Hexagonal Sr3PBi from first principles

The formula and the starting structure were drawn at random, so another structure may well be more stable.

How was it computed?
Structure relaxed by PBE in our DFT code. Also run on that structure: the hybrid HSE06@PBE (GPAW). Relaxed separately: the machine-learned potential PET-OMat-S and r2SCAN (our DFT code).

Computing times, on virtual CPUs of a shared Intel Xeon (Granite Rapids) server
Method | k-points | One run
PBE (our DFT code) | 8×8×4 | 24 s on 1 CPU
r2SCAN (our DFT code) | 8×8×4 | 37 s on 1 CPU
HSE06@PBE (GPAW) | 5×5×2 | not given
PET-OMat-S | n/a | under 1 s on 1 CPU
One run is the wall time to compute the 5-atom cell from scratch, at fixed geometry with those k-points, plus any analysis of its bands, orbitals and charges, which differs between methods.

A machine-learned potential finds that this structure, once disturbed, distorts and gains at least 215 meV per atom. Spin-orbit coupling is left out of the properties listed below, though the crystal holds Bi. The formation energy's elemental references include orthorhombic P.

Where are the atoms?
The crystal is hexagonal (P-6m2). Its primitive cell in extended XYZ format, in Å:
5
Lattice="5.1187 0 0 -2.5593 4.4329 0 0 0 9.5731" pbc="T T T"
P 2.559 1.478 4.787
Sr 2.559 1.478 1.788
Sr 0 2.955 4.787
Sr 2.559 1.478 7.785
Bi 0 0 0

What does the calculation predict?
Band gap (eV): PBE gives 0.11, HSE06@PBE gives 0.54, r2SCAN gives 0.49
Formation energy (eV/atom): PBE gives −0.774, PET-OMat-S gives −0.767, r2SCAN gives −0.944
Volume per atom (Å³): PBE gives 43.44, PET-OMat-S gives 43.38, r2SCAN gives 43.12
Bulk modulus (GPa): PET-OMat-S gives 25

The PBE gap is so narrow that the bands may be crossed or inverted.

What is known of its stability?
At 0 K, PET-OMat-S finds a vibration that is very soft or unstable.